Relaxed point defects in NbKO2 (P-6m2)

Each is one defect in a periodic cell, named by the atoms that it adds and removes. Nearby atoms may have rearranged, and its site needn't be the most stable one. Unless it was free, the lattice is the bulk crystal's, which may come from another functional.

One O vacancy (K38Nb38O75), relaxed in r2SCAN:
151
Lattice="-10.53 -7.8165 0 1.5043 -13.0275 0 1.5043 -2.6055 12.8727" pbc="T T T"
Nb -9.025 -15.642 0.008
Nb -6.014 -15.633 0.002
Nb -3.006 -15.631 0.003
Nb -7.52 -13.029 0.004
Nb -4.512 -13.026 0.004
Nb -1.497 -13.023 0.009
Nb -9.027 -10.425 0.002
Nb -6.019 -10.421 0.004
Nb -3.009 -10.419 0.001
Nb -7.53 -7.812 0.008
Nb -4.515 -7.815 0.002
Nb -1.506 -7.818 0.001
Nb -6.016 -5.208 0
Nb -3.008 -5.211 0.001
Nb 0.001 -5.214 0.002
Nb -1.502 -2.608 0.001
O -7.518 -16.516 1.292
O -4.509 -16.499 1.291
O -9.024 -13.899 1.295
O -6.015 -13.896 1.293
O -3.005 -13.894 1.295
O 0.014 -13.89 1.293
O -7.52 -11.291 1.293
O -4.512 -11.29 1.293
O -1.492 -11.282 1.294
O -9.039 -8.681 1.294
O -6.019 -8.683 1.295
O -3.011 -8.683 1.291
O -0.001 -8.699 1.293
O -7.531 -6.069 1.293
O -4.511 -6.079 1.291
O -1.503 -6.079 1.291
O -3.007 -3.474 1.291
O 0.001 -3.478 1.291
K -7.526 -19.972 3.218
K -9.025 -17.378 3.217
K -6.008 -17.365 3.22
K -7.518 -14.768 3.216
K -4.509 -14.762 3.219
K -1.499 -14.764 3.216
K -9.021 -12.162 3.219
K -6.015 -12.158 3.219
K -3.006 -12.156 3.216
K 0.007 -12.156 3.218
K -7.522 -9.553 3.216
K -4.515 -9.551 3.218
K -1.513 -9.549 3.22
K 0.001 -6.951 3.215
K -6.018 -6.945 3.216
K -3.01 -6.946 3.218
K -4.51 -4.341 3.218
K -1.502 -4.344 3.218
K 0.003 -1.748 3.221
O -6.018 -19.107 5.144
O -7.522 -16.503 5.143
O -4.511 -16.501 5.147
O -1.503 -16.501 5.147
O -9.025 -13.897 5.146
O -6.016 -13.896 5.146
O -3.006 -13.896 5.146
O 0.002 -13.894 5.143
O -7.52 -11.29 5.146
O -4.511 -11.29 5.147
O -1.502 -11.291 5.143
O 1.505 -11.29 5.141
O -9.025 -8.683 5.143
O -6.017 -8.684 5.147
O -3.009 -8.684 5.148
O 0.002 -8.686 5.143
O -4.513 -6.079 5.147
O -1.503 -6.08 5.147
O 0.001 -3.475 5.147
Nb -7.521 -18.238 6.436
Nb -4.513 -18.238 6.436
Nb -6.017 -15.633 6.435
Nb -3.008 -15.633 6.436
Nb 0.001 -15.633 6.436
Nb -7.521 -13.027 6.436
Nb -4.512 -13.028 6.436
Nb -1.504 -13.028 6.436
Nb 1.505 -13.028 6.435
Nb -9.025 -10.422 6.436
Nb -6.017 -10.422 6.437
Nb -3.008 -10.422 6.436
Nb 0 -10.422 6.435
Nb -7.521 -7.816 6.436
Nb -4.513 -7.816 6.437
Nb -1.504 -7.816 6.435
Nb 1.504 -7.816 6.435
Nb -3.009 -5.211 6.437
Nb 0 -5.211 6.437
O -7.521 -21.712 7.723
O -6.017 -19.107 7.725
O -7.521 -16.501 7.724
O -4.512 -16.501 7.726
O -1.503 -16.501 7.726
O -9.024 -13.897 7.726
O -6.017 -13.896 7.725
O -3.007 -13.895 7.726
O 0.002 -13.895 7.725
O -7.521 -11.29 7.726
O -4.511 -11.291 7.725
O -1.503 -11.291 7.725
O 1.506 -11.29 7.724
O -6.017 -8.685 7.726
O -3.007 -8.685 7.726
O 0.001 -8.685 7.725
O -4.512 -6.079 7.726
O -1.503 -6.08 7.726
O 0.001 -3.474 7.726
K -7.518 -19.979 9.66
K -4.511 -19.975 9.658
K -6.015 -17.368 9.657
K -3.007 -17.368 9.658
K -7.519 -14.766 9.658
K -4.512 -14.763 9.657
K -1.504 -14.764 9.657
K 1.508 -14.764 9.658
K -9.024 -12.16 9.658
K -6.015 -12.16 9.657
K -3.008 -12.158 9.658
K 0.004 -12.159 9.658
K -7.522 -9.554 9.659
K -4.51 -9.555 9.656
K -1.5 -9.553 9.656
K 1.509 -9.553 9.657
K -3.007 -6.948 9.656
K 0.001 -6.948 9.656
K -1.505 -4.342 9.656
O -7.521 -21.714 11.589
O -6.02 -19.103 11.582
O -3.005 -19.105 11.584
O -7.518 -16.504 11.59
O -4.51 -16.499 11.587
O -1.501 -16.499 11.591
O -6.015 -13.898 11.587
O -3.009 -13.896 11.587
O 0.002 -13.902 11.582
O -7.515 -11.288 11.582
O -4.515 -11.29 11.589
O -1.505 -11.29 11.584
O 1.512 -11.288 11.582
O -6.016 -8.691 11.58
O -3.007 -8.686 11.584
O 0.002 -8.684 11.585
O -1.504 -6.079 11.585
O 1.506 -6.082 11.584
O -0.004 -3.47 11.582
Nb -6.011 -20.84 12.869
Nb 1.499 -13.024 12.87
Nb 1.504 -2.613 12.871

One O vacancy (K38Nb38O75, charge -1, atomic moments summing to 0.9 μB), loosely relaxed in r2SCAN:
151
Lattice="-10.53 -7.8165 0 1.5043 -13.0275 0 1.5043 -2.6055 12.8727" pbc="T T T"
Nb -7.543 -18.245 0.035
Nb -9.031 -15.631 0.007
Nb -6.022 -15.637 0.004
Nb -3.012 -15.633 0.002
Nb -7.519 -13.031 0.001
Nb -4.511 -13.03 0.004
Nb -1.49 -13.021 0.007
Nb -6.012 -10.426 0.001
Nb -7.525 -7.822 0.007
Nb -4.515 -7.817 -0.001
Nb -6.025 -5.214 0.003
O -7.521 -16.497 1.307
O -4.514 -16.502 1.296
O -9.025 -13.888 1.297
O -6.016 -13.896 1.297
O -3.007 -13.896 1.299
O 0.012 -13.916 1.291
O -7.513 -11.299 1.294
O -4.511 -11.293 1.296
O -1.508 -11.27 1.293
O -9.003 -8.722 1.296
O -6.01 -8.689 1.297
O -3.013 -8.679 1.288
O -0.017 -8.647 1.298
O -7.522 -6.077 1.306
O -4.513 -6.081 1.294
O -1.509 -6.069 1.291
O -3.013 -3.476 1.293
O 0.002 -3.481 1.286
K -7.53 -19.984 3.188
K -9.034 -17.37 3.195
K -6.018 -17.371 3.214
K -7.523 -14.763 3.211
K -4.511 -14.765 3.21
K -1.497 -14.76 3.207
K -9.022 -12.153 3.21
K -6.011 -12.16 3.212
K -2.998 -12.157 3.207
K 0.028 -12.146 3.157
K -7.511 -9.558 3.213
K -4.506 -9.554 3.209
K -1.503 -9.547 3.203
K -6.02 -6.95 3.21
K -3.007 -6.946 3.207
K 0 -6.937 3.21
K -4.514 -4.343 3.209
K -1.502 -4.335 3.208
K 0.008 -1.739 3.202
O -6.019 -19.11 5.145
O -7.523 -16.501 5.144
O -4.512 -16.502 5.146
O -1.504 -16.501 5.144
O -9.025 -13.892 5.148
O -6.016 -13.895 5.145
O -3.007 -13.896 5.143
O 0.004 -13.891 5.139
O -7.52 -11.29 5.149
O -4.511 -11.29 5.145
O -1.496 -11.292 5.138
O 1.506 -11.291 5.138
O -9.023 -8.685 5.144
O -6.015 -8.686 5.149
O -3.009 -8.684 5.145
O 0.001 -8.682 5.143
O -4.514 -6.081 5.146
O -1.505 -6.077 5.146
O 0.002 -3.473 5.147
Nb -7.523 -18.24 6.432
Nb -4.515 -18.24 6.435
Nb -6.017 -15.633 6.433
Nb -3.009 -15.632 6.433
Nb 0 -15.631 6.433
Nb -7.521 -13.026 6.437
Nb -4.511 -13.027 6.433
Nb -1.501 -13.027 6.431
Nb 1.505 -13.027 6.432
Nb -9.026 -10.421 6.437
Nb -6.017 -10.422 6.438
Nb -3.005 -10.423 6.432
Nb 0.002 -10.422 6.43
Nb -7.523 -7.818 6.436
Nb -4.514 -7.817 6.437
Nb -1.506 -7.816 6.433
Nb 1.504 -7.815 6.434
Nb -3.01 -5.21 6.435
Nb -0.001 -5.209 6.437
O -7.522 -21.712 7.725
O -6.019 -19.107 7.725
O -7.52 -16.5 7.721
O -4.513 -16.502 7.724
O -1.506 -16.501 7.722
O -9.026 -13.894 7.726
O -6.014 -13.898 7.723
O -3.007 -13.895 7.721
O 0.002 -13.895 7.722
O -7.521 -11.29 7.728
O -4.507 -11.291 7.722
O -1.5 -11.292 7.721
O 1.505 -11.29 7.722
O -6.018 -8.686 7.728
O -3.007 -8.686 7.724
O -0.001 -8.684 7.721
O -4.515 -6.08 7.726
O -1.507 -6.08 7.723
O -0.001 -3.471 7.726
K -7.522 -19.98 9.676
K -4.521 -19.982 9.674
K -6.019 -17.371 9.664
K -3.011 -17.373 9.665
K -7.519 -14.761 9.661
K -4.509 -14.769 9.66
K -1.506 -14.771 9.659
K 1.506 -14.763 9.683
K -9.029 -12.151 9.677
K -6.005 -12.165 9.656
K -3.002 -12.162 9.661
K 0.008 -12.165 9.675
K -7.526 -9.554 9.68
K -4.514 -9.559 9.665
K -1.501 -9.555 9.66
K 1.507 -9.544 9.656
K -3.014 -6.952 9.662
K -0.003 -6.942 9.658
K -1.515 -4.344 9.659
O -7.522 -21.711 11.604
O -6.027 -19.1 11.583
O -3.014 -19.11 11.581
O -7.519 -16.496 11.579
O -4.512 -16.503 11.581
O -1.508 -16.504 11.586
O -6.006 -13.906 11.576
O -3.009 -13.902 11.578
O -0.028 -13.927 11.574
O -7.476 -11.31 11.563
O -4.507 -11.296 11.582
O -1.508 -11.288 11.575
O 1.509 -11.25 11.566
O -6.014 -8.701 11.584
O -3.012 -8.686 11.578
O -0.005 -8.674 11.573
O -1.514 -6.082 11.576
O 1.505 -6.085 11.573
O -0.045 -3.484 11.571
Nb -7.512 -13.037 12.866
Nb -1.504 -13.027 12.869
Nb 1.497 -12.983 12.868
Nb -8.995 -10.458 12.862
Nb -0.004 -10.409 12.866
Nb -1.511 -7.814 12.871
Nb 1.502 -7.815 12.869
Nb -0.002 -5.213 12.866
